Relaxed structures from a DFT study of the (212) twin boundary in C11b WSi2

They can include metastable forms and reference structures, such as a clean host or a free molecule. Learned potentials proposed many of the starting structures, and made any amorphous part.

One form of the boundary (72 Si and 36 W atoms), relaxed in r2SCAN:
108
Lattice="7.1813 0 0 1.4363 8.3156 0 0 0 24.768" pbc="T T T"
Si 0.588 2.071 0.164
Si 2.742 3.565 0.365
W 4.907 5.033 0.595
Si 7.053 6.482 0.801
Si 2.026 7.964 1.024
W 2.735 1.102 1.26
Si 4.898 2.571 1.494
Si 7.042 4.056 1.723
W 2.015 5.516 1.933
Si 4.173 6.971 2.168
Si 4.902 0.124 2.38
W 7.052 1.601 2.657
Si 2.025 3.048 2.845
Si 4.16 4.535 3.038
W 6.325 5.992 3.291
Si 1.3 7.485 3.549
Si 2.011 0.586 3.729
W 4.168 2.075 3.867
Si 6.287 3.553 4.216
Si 1.28 5.025 4.354
W 3.413 6.489 4.605
Si 5.535 7.976 4.856
Si 6.387 1.061 5.159
W 1.401 2.483 5.339
Si 3.556 3.905 5.469
Si 5.46 5.565 5.7
W 7.616 6.971 5.928
Si 2.158 0.244 6.319
Si 1.342 4.585 6.719
W 4.396 1.417 6.827
Si 6.51 2.962 6.779
Si 2.482 6.712 7.267
Si 4.369 3.848 7.778
W 6.485 5.184 7.874
Si 2.273 2.323 7.983
W 0.163 0.81 8.054
Si 6.545 7.694 8.324
Si 4.445 6.227 8.784
W 2.286 4.763 9.014
Si 7.297 3.249 9.199
Si 5.136 1.803 9.319
W 3 0.367 9.616
Si 2.259 7.244 9.804
Si 7.323 5.768 10.114
W 5.149 4.262 10.352
Si 3.009 2.803 10.492
Si 0.84 1.312 10.662
W 7.314 8.199 10.932
Si 5.153 6.737 11.188
Si 3.01 5.253 11.431
W 0.855 3.781 11.634
Si 5.876 2.312 11.852
Si 3.712 0.84 12.042
W 2.992 7.701 12.313
Si 8.03 6.245 12.548
Si 5.876 4.751 12.749
W 3.711 3.283 12.979
Si 1.564 1.834 13.185
Si 6.592 0.352 13.408
W 5.882 7.213 13.644
Si 3.72 5.744 13.878
Si 1.575 4.259 14.107
W 6.603 2.799 14.317
Si 4.445 1.345 14.552
Si 3.716 8.191 14.764
W 1.565 6.714 15.041
Si 6.593 5.268 15.229
Si 4.458 3.781 15.422
W 2.292 2.324 15.675
Si 7.318 0.831 15.933
Si 6.607 7.729 16.113
W 4.449 6.241 16.251
Si 2.331 4.763 16.6
Si 7.338 3.291 16.738
W 5.205 1.827 16.989
Si 3.083 0.339 17.24
Si 2.231 7.255 17.543
W 7.217 5.832 17.723
Si 5.062 4.411 17.853
Si 3.158 2.751 18.084
W 1.001 1.345 18.312
Si 6.46 8.072 18.703
Si 7.276 3.731 19.103
Si 2.108 5.353 19.163
W 4.221 6.898 19.211
Si 6.135 1.604 19.651
Si 4.249 4.467 20.162
W 2.132 3.132 20.258
Si 6.345 5.993 20.367
W 8.454 7.506 20.438
Si 2.073 0.622 20.708
Si 4.172 2.089 21.168
W 6.332 3.553 21.398
Si 1.321 5.067 21.583
Si 3.481 6.513 21.703
W 5.617 7.948 22
Si 6.358 1.072 22.188
Si 1.295 2.547 22.498
W 3.469 4.053 22.736
Si 5.608 5.513 22.876
Si 7.778 7.003 23.046
W 1.304 0.117 23.316
Si 3.464 1.579 23.572
Si 5.608 3.063 23.815
W 7.763 4.534 24.018
Si 2.742 6.003 24.236
Si 4.906 7.476 24.426
W 5.625 0.615 24.697

One form of the boundary (72 Si and 36 W atoms), relaxed in r2SCAN:
108
Lattice="7.1813 0 0 1.4363 8.3156 0 0 0 24.876" pbc="T T T"
Si 3.993 1.732 0.168
W 6.161 3.191 0.392
Si 1.128 4.644 0.584
Si 3.279 6.135 0.811
W 5.445 7.597 1.039
Si 6.153 0.75 1.302
Si 1.122 2.216 1.504
W 3.255 3.672 1.705
Si 5.421 5.122 1.912
Si 7.585 6.628 2.157
W 2.561 8.089 2.357
Si 3.288 1.25 2.684
Si 5.408 2.682 2.936
W 7.6 4.145 3.125
Si 2.521 5.64 3.244
Si 4.722 7.122 3.463
W 5.456 0.229 3.753
Si 0.387 1.712 4.013
Si 2.599 3.165 4.252
W 4.661 4.685 4.291
Si 6.723 6.064 4.544
Si 1.904 7.652 4.769
W 2.529 0.71 5.085
Si 6.907 3.618 5.591
W 1.742 5.249 5.687
Si 3.883 6.605 5.677
Si 4.805 1.109 6.215
Si 7.439 7.277 6.428
Si 5.146 4.69 6.719
W 3.212 3.141 6.796
Si 1.018 1.632 6.961
W 5.277 7.161 7.585
Si 0.99 4.109 7.826
Si 3.179 5.64 7.782
W 6.068 2.684 8.002
Si 3.832 1.227 8.414
Si 3.113 8.069 8.512
W 8.194 6.552 8.777
Si 6.081 5.132 8.977
Si 3.898 3.649 9.236
W 1.719 2.195 9.438
Si 6.739 0.727 9.559
Si 6.072 7.579 9.924
W 3.906 6.099 10.16
Si 1.74 4.649 10.335
Si 6.758 3.148 10.526
W 4.613 1.71 10.804
Si 2.441 0.243 11.008
Si 1.746 7.09 11.215
W 6.787 5.617 11.459
Si 4.627 4.165 11.702
Si 2.458 2.668 11.912
W 0.306 1.215 12.124
Si 6.776 8.069 12.361
Si 4.625 6.584 12.606
W 2.456 5.124 12.83
Si 7.49 3.672 13.022
Si 5.339 2.181 13.249
W 3.173 0.718 13.477
Si 2.465 7.566 13.74
Si 7.496 6.099 13.942
W 5.363 4.644 14.143
Si 3.197 3.193 14.35
Si 1.033 1.688 14.595
W 6.057 0.226 14.795
Si 5.329 7.065 15.122
Si 3.209 5.634 15.374
W 1.017 4.17 15.563
Si 6.097 2.676 15.682
Si 3.896 1.193 15.901
W 3.161 8.087 16.191
Si 8.23 6.604 16.451
W 3.957 3.63 16.729
Si 6.018 5.151 16.69
Si 1.895 2.252 16.982
Si 6.714 0.664 17.207
W 6.089 7.605 17.523
Si 1.71 4.697 18.029
Si 4.735 1.711 18.115
W 6.876 3.066 18.125
Si 3.812 7.207 18.653
Si 1.178 1.038 18.866
Si 3.471 3.626 19.157
W 5.406 5.174 19.234
Si 7.6 6.683 19.399
W 3.341 1.154 20.023
Si 5.439 2.676 20.22
Si 7.627 4.206 20.264
W 2.55 5.631 20.44
Si 5.505 0.247 20.95
Si 4.786 7.089 20.852
W 0.423 1.764 21.215
Si 2.536 3.184 21.415
Si 4.72 4.667 21.674
W 6.898 6.121 21.876
Si 1.879 7.589 21.997
Si 2.545 0.736 22.362
W 4.711 2.217 22.598
Si 6.878 3.666 22.773
Si 1.859 5.168 22.964
W 4.005 6.606 23.242
Si 6.176 8.072 23.446
Si 6.872 1.225 23.653
W 1.831 2.699 23.897
Si 3.991 4.151 24.14
Si 6.16 5.648 24.35
W 8.312 7.101 24.562
Si 1.842 0.247 24.799

One form of the boundary (72 Si and 36 W atoms), relaxed in r2SCAN:
108
Lattice="7.1813 0 0 1.4363 8.3156 0 0 0 24.7794" pbc="T T T"
W 6.05 5.102 0.142
Si 8.212 6.567 0.341
Si 3.192 8.052 0.559
W 3.904 1.198 0.806
Si 6.054 2.647 1.024
Si 1.034 4.137 1.237
W 3.195 5.598 1.485
Si 5.334 7.063 1.729
Si 6.042 0.232 1.938
W 1.024 1.693 2.155
Si 3.172 3.127 2.402
Si 5.333 4.624 2.604
W 7.498 6.075 2.783
Si 2.459 7.574 3.013
Si 3.157 0.702 3.304
W 5.299 2.168 3.516
Si 7.48 3.616 3.698
Si 2.496 5.124 3.93
W 4.601 6.577 4.158
Si 6.767 8.038 4.404
Si 0.271 1.193 4.731
W 2.473 2.619 4.963
Si 4.54 4.117 5.127
Si 6.732 5.651 5.165
W 1.737 7.088 5.376
Si 2.398 0.122 5.836
Si 4.668 1.628 5.968
W 6.779 3.171 6.134
Si 1.547 4.692 6.15
W 5.32 5.224 7.245
Si 7.404 6.641 7.265
Si 3.291 3.724 7.394
Si 1.313 2.099 7.516
Si 3.019 6.413 7.643
W 6.119 0.732 7.822
Si 5.306 7.689 7.951
W 1.081 4.631 8.571
Si 6.133 3.199 8.687
Si 4.004 1.703 8.926
W 1.842 0.294 9.187
Si 8.377 7.114 9.404
Si 6.092 5.668 9.634
W 3.996 4.143 9.827
Si 1.845 2.706 10.063
Si 6.855 1.258 10.241
W 6.151 8.098 10.522
Si 3.985 6.631 10.7
Si 1.848 5.152 10.943
W 6.859 3.696 11.194
Si 4.704 2.245 11.374
Si 2.57 0.756 11.601
W 1.847 7.615 11.857
Si 6.876 6.153 12.08
Si 4.721 4.671 12.302
W 2.568 3.214 12.532
Si 0.406 1.748 12.731
Si 5.426 0.263 12.949
W 4.714 7.118 13.195
Si 2.563 5.669 13.413
Si 7.584 4.179 13.626
W 5.422 2.718 13.874
Si 3.284 1.253 14.118
Si 2.576 8.083 14.327
W 7.593 6.623 14.545
Si 5.445 5.188 14.791
Si 3.284 3.692 14.994
W 1.119 2.24 15.173
Si 6.158 0.742 15.403
Si 5.461 7.614 15.694
W 3.319 6.148 15.906
Si 1.137 4.699 16.088
Si 6.121 3.191 16.32
W 4.017 1.739 16.548
Si 1.85 0.277 16.794
Si 8.346 7.123 17.12
W 6.145 5.696 17.352
Si 4.078 4.199 17.516
Si 1.885 2.665 17.554
W 6.881 1.228 17.766
Si 6.22 8.194 18.226
Si 3.95 6.687 18.358
Si 7.07 3.623 18.539
W 1.839 5.145 18.523
W 3.297 3.092 19.635
Si 1.213 1.674 19.654
Si 5.326 4.592 19.784
Si 7.305 6.217 19.906
Si 5.598 1.903 20.032
W 2.499 7.583 20.212
Si 3.311 0.626 20.341
W 7.536 3.684 20.961
Si 2.485 5.117 21.077
Si 4.614 6.613 21.315
W 6.776 8.022 21.577
Si 0.241 1.201 21.793
Si 2.526 2.648 22.024
W 4.622 4.172 22.216
Si 6.773 5.61 22.452
Si 1.762 7.057 22.631
W 2.466 0.217 22.912
Si 4.632 1.685 23.089
Si 6.77 3.163 23.332
W 1.759 4.619 23.584
Si 3.914 6.071 23.764
Si 6.048 7.56 23.991
W 6.771 0.7 24.247
Si 1.741 2.163 24.469
Si 3.897 3.645 24.692

One form of the boundary (144 Si and 72 W atoms), relaxed in r2SCAN:
216
Lattice="8.6176 8.3156 0 -5.7451 8.3156 0 0 0 24.844" pbc="T T T"
W -0.818 4.75 0.13
W 0.612 13.065 0.137
Si 1.327 6.205 0.376
Si 2.759 14.519 0.376
Si -3.702 7.698 0.59
Si 3.479 7.695 0.573
W -1.537 9.168 0.821
W 5.642 9.169 0.8
Si -0.82 2.302 0.998
Si 0.607 10.615 1.017
Si 1.331 3.786 1.244
Si 2.763 12.096 1.241
W 3.473 5.238 1.484
W 4.913 13.551 1.483
Si -1.548 6.712 1.717
Si 5.637 6.702 1.695
Si 0.6 8.192 1.947
Si 7.783 8.186 1.925
W 1.312 1.338 2.158
W 2.754 9.647 2.161
Si -2.275 11.11 2.398
Si 4.906 11.106 2.384
Si -1.524 4.27 2.553
Si -0.116 12.57 2.589
W 0.606 5.743 2.88
W 2.048 14.048 2.855
Si -4.417 7.181 3.07
Si 2.758 7.187 3.07
Si 4.899 8.648 3.227
Si -2.284 8.677 3.276
W -0.119 10.129 3.512
W 7.074 10.128 3.491
Si 2.025 11.606 3.73
Si 0.607 3.313 3.768
Si 2.749 4.731 3.969
Si 4.179 13.051 3.976
W -2.276 6.218 4.108
W 4.899 6.203 4.072
Si -0.145 7.689 4.442
Si 7.056 7.66 4.389
Si 0.591 0.848 4.59
Si 2.01 9.172 4.587
W -3.034 10.626 4.836
W 4.192 10.621 4.803
Si -2.316 3.838 4.925
Si -0.878 12.118 5.122
Si 1.29 13.559 5.344
Si -0.045 5.208 5.396
W 2.129 6.637 5.584
W 3.507 14.93 5.598
Si -2.924 8.028 5.72
Si 4.319 7.977 5.716
Si 6.241 9.546 5.791
Si -0.976 9.71 5.924
W -0.291 2.807 6.142
W 1.232 11.148 6.165
Si 3.369 12.456 6.413
Si 2.891 4.393 6.56
Si 0.067 7.122 7.025
Si 7.179 7.148 7.03
Si -5.186 8.749 6.979
Si 2.256 8.873 6.961
W -2.028 5.556 7.082
W 5.083 5.654 7.06
Si 5.516 11.496 7.127
Si 1.766 2.548 7.49
Si -2.084 8.016 8.019
Si 5.03 8.043 8.083
W 0.06 9.377 8.079
W 7.103 9.44 8.092
Si -4.197 6.467 8.199
Si 2.964 6.511 8.244
W 0.881 4.965 8.295
W 2.226 13.426 8.435
Si 0.119 11.887 8.593
Si -1.2 3.579 8.71
Si -1.994 10.407 8.995
Si 4.979 10.355 9.146
W -4.195 8.942 9.248
W 2.962 8.88 9.334
Si 0.82 7.426 9.441
Si 2.235 15.787 9.453
Si -1.352 6.005 9.57
Si 5.829 6.002 9.584
W 5.143 12.849 9.826
W 3.711 4.544 9.862
Si 2.912 11.435 9.936
Si 1.552 3.102 10.048
Si -0.597 1.627 10.365
Si 0.845 9.954 10.355
W -1.33 8.441 10.579
W 5.854 8.455 10.621
Si -3.479 6.981 10.726
Si 3.701 6.978 10.761
Si 1.55 5.492 10.918
Si 2.973 13.813 10.91
W -0.595 4.069 11.202
W 0.821 12.382 11.212
Si -1.324 10.918 11.432
Si 5.854 10.921 11.447
Si -3.469 9.432 11.671
Si 3.692 9.437 11.698
W 1.534 7.954 11.905
W 2.995 16.286 11.891
Si -0.607 6.499 12.103
Si 6.577 6.495 12.114
Si -2.772 5.019 12.289
Si 4.419 5.021 12.298
W 2.261 3.566 12.559
W 3.691 11.881 12.552
Si 0.113 2.112 12.798
Si 1.546 10.426 12.798
Si -0.606 8.936 12.995
Si 6.574 8.933 13.012
W -2.769 7.462 13.222
W 4.409 7.464 13.243
Si 2.265 6.017 13.439
Si 3.693 14.329 13.42
Si 0.11 4.535 13.663
Si 1.541 12.845 13.666
W -2.041 3.081 13.905
W -0.6 11.393 13.906
Si -2.764 9.929 14.117
Si 4.42 9.92 14.139
Si -4.91 8.445 14.347
Si 2.272 8.439 14.369
W 0.119 6.984 14.583
W 1.561 15.294 14.58
Si -2.034 5.525 14.806
Si 5.148 5.521 14.82
Si 2.989 4.062 15.011
Si 4.396 12.361 14.975
W 0.824 2.584 15.277
W 2.266 10.888 15.302
Si 0.115 9.444 15.492
Si 7.29 9.451 15.492
Si -2.027 7.983 15.649
Si 5.157 7.954 15.698
W -4.202 6.503 15.913
W 2.991 6.502 15.934
Si 0.847 5.025 16.152
Si 2.266 13.318 16.19
Si -1.306 3.58 16.398
Si 0.124 11.9 16.391
W -2.027 10.428 16.494
W 5.149 10.413 16.53
Si -4.183 8.971 16.811
Si 3.018 8.942 16.864
Si 0.863 7.459 17.009
Si 2.281 15.783 17.012
W -1.319 6.01 17.225
W 5.906 6.005 17.259
Si 5.189 12.793 17.347
Si 3.751 4.514 17.544
Si 1.582 3.073 17.766
Si 2.917 11.423 17.818
W -0.634 1.701 18.02
W 0.744 9.994 18.006
Si 5.796 8.603 18.142
Si -1.447 8.655 18.138
Si -3.369 7.085 18.213
Si 3.849 6.921 18.346
W 1.64 5.483 18.587
W 3.164 13.824 18.564
Si -0.497 4.175 18.835
Si -0.019 12.238 18.982
Si 0.616 7.758 19.383
Si 8.058 7.882 19.401
Si 2.806 9.509 19.447
Si -2.644 5.135 19.549
Si -4.306 9.484 19.452
W -2.211 10.977 19.482
W 4.901 11.075 19.504
Si 1.106 14.084 19.912
Si 4.957 8.615 20.441
W -4.231 7.191 20.514
W 2.812 7.254 20.501
Si -2.158 8.589 20.505
Si 7.069 10.164 20.621
Si -0.091 10.12 20.666
W 1.991 11.666 20.717
W 0.647 3.205 20.857
Si 2.754 4.744 21.015
Si 4.073 13.053 21.132
Si 4.867 6.224 21.417
Si -2.107 6.276 21.568
W 7.068 7.689 21.67
W -0.089 7.751 21.756
Si 0.637 0.845 21.875
Si 2.053 9.206 21.863
Si -2.957 10.629 22.006
Si 4.225 10.626 21.992
W -2.27 3.782 22.248
W -0.838 12.088 22.284
Si -0.04 5.197 22.358
Si 1.32 13.529 22.47
Si 2.028 6.677 22.777
Si 3.47 15.005 22.787
W -2.981 8.176 23.043
W 4.203 8.191 23.001
Si 6.351 9.65 23.148
Si -0.828 9.653 23.183
Si -0.1 2.818 23.332
Si 1.323 11.139 23.34
W 2.051 4.25 23.634
W 3.468 12.562 23.624
Si -2.982 5.71 23.869
Si 4.196 5.714 23.854
Si -0.819 7.194 24.12
Si 6.341 7.199 24.093
W -0.123 0.345 24.313
W 1.339 8.677 24.327
Si -3.704 10.137 24.536
Si 3.479 10.132 24.525
Si -1.546 11.61 24.72
Si 5.645 11.612 24.711

The cleaved cell (72 Si and 36 W atoms), relaxed in r2SCAN:
108
Lattice="7.1813 0 0 1.4363 8.3156 0 0 0 37.7794" pbc="T T F"
Si 7.429 6.668 6.796
W 5.417 5.174 7.128
Si 3.285 3.829 7.189
Si 1.053 2.212 7.566
W 6.156 0.714 7.757
Si 5.421 7.605 7.925
Si 3.276 6.116 8.102
Si 6.115 3.221 8.421
W 1.11 4.688 8.358
Si 3.98 1.727 8.631
W 1.84 0.275 9.027
Si 8.302 7.133 9.162
Si 6.144 5.662 9.454
W 3.973 4.184 9.696
Si 1.844 2.73 9.894
Si 6.842 1.268 10.114
W 6.148 8.102 10.376
Si 3.996 6.634 10.575
Si 1.833 5.169 10.768
W 6.865 3.708 11.023
Si 4.701 2.244 11.204
Si 2.561 0.764 11.435
W 1.845 7.623 11.687
Si 6.871 6.16 11.922
Si 4.713 4.671 12.144
W 2.56 3.214 12.371
Si 0.405 1.75 12.576
Si 5.426 0.272 12.803
W 4.715 7.126 13.046
Si 2.561 5.671 13.254
Si 7.58 4.183 13.462
W 5.421 2.724 13.713
Si 3.279 1.256 13.958
Si 2.571 8.087 14.16
W 7.592 6.627 14.384
Si 5.443 5.191 14.633
Si 3.28 3.694 14.835
W 1.115 2.245 15.015
Si 6.157 0.745 15.246
Si 5.458 7.617 15.534
W 3.316 6.151 15.746
Si 1.134 4.702 15.927
Si 6.118 3.195 16.162
W 4.016 1.741 16.392
Si 1.848 0.28 16.632
Si 8.346 7.125 16.963
W 6.14 5.701 17.2
Si 1.884 2.666 17.393
Si 4.075 4.203 17.354
W 6.881 1.23 17.608
Si 6.222 8.2 18.079
Si 3.944 6.689 18.194
Si 7.071 3.625 18.377
W 1.838 5.146 18.363
Si 1.213 1.678 19.493
W 3.296 3.095 19.472
Si 5.326 4.592 19.618
Si 7.304 6.219 19.74
Si 5.598 1.914 19.878
W 2.498 7.587 20.047
Si 3.307 0.631 20.181
W 7.534 3.686 20.798
Si 2.484 5.121 20.914
Si 4.611 6.617 21.159
W 6.776 8.025 21.406
Si 0.242 1.203 21.632
Si 2.524 2.652 21.862
W 4.622 4.178 22.046
Si 6.773 5.614 22.29
Si 1.76 7.059 22.469
W 2.468 0.22 22.747
Si 4.632 1.689 22.923
Si 6.769 3.163 23.171
W 1.759 4.623 23.42
Si 3.911 6.075 23.608
Si 6.046 7.559 23.829
W 6.766 0.701 24.08
Si 1.739 2.165 24.309
Si 3.895 3.646 24.531
W 6.05 5.104 24.749
Si 8.209 6.571 24.967
Si 3.187 8.047 25.182
W 3.903 1.197 25.409
Si 6.054 2.648 25.639
Si 1.028 4.139 25.864
W 3.187 5.605 26.099
Si 5.336 7.06 26.347
Si 6.041 0.22 26.578
W 1.025 1.683 26.762
Si 3.172 3.148 27.014
Si 5.333 4.609 27.209
W 7.486 6.081 27.404
Si 2.438 7.561 27.663
Si 3.183 0.706 27.887
W 5.312 2.16 28.09
Si 7.483 3.639 28.326
Si 2.462 5.109 28.617
W 4.616 6.568 28.757
Si 6.756 8.018 29.153
Si 0.274 1.196 29.358
W 2.449 2.664 29.423
Si 4.615 4.093 29.684
Si 6.762 5.581 29.857
W 1.753 7.003 30.023
Si 2.394 0.189 30.215
Si 4.624 1.802 30.593
W 6.757 3.149 30.653
Si 1.588 4.644 30.984
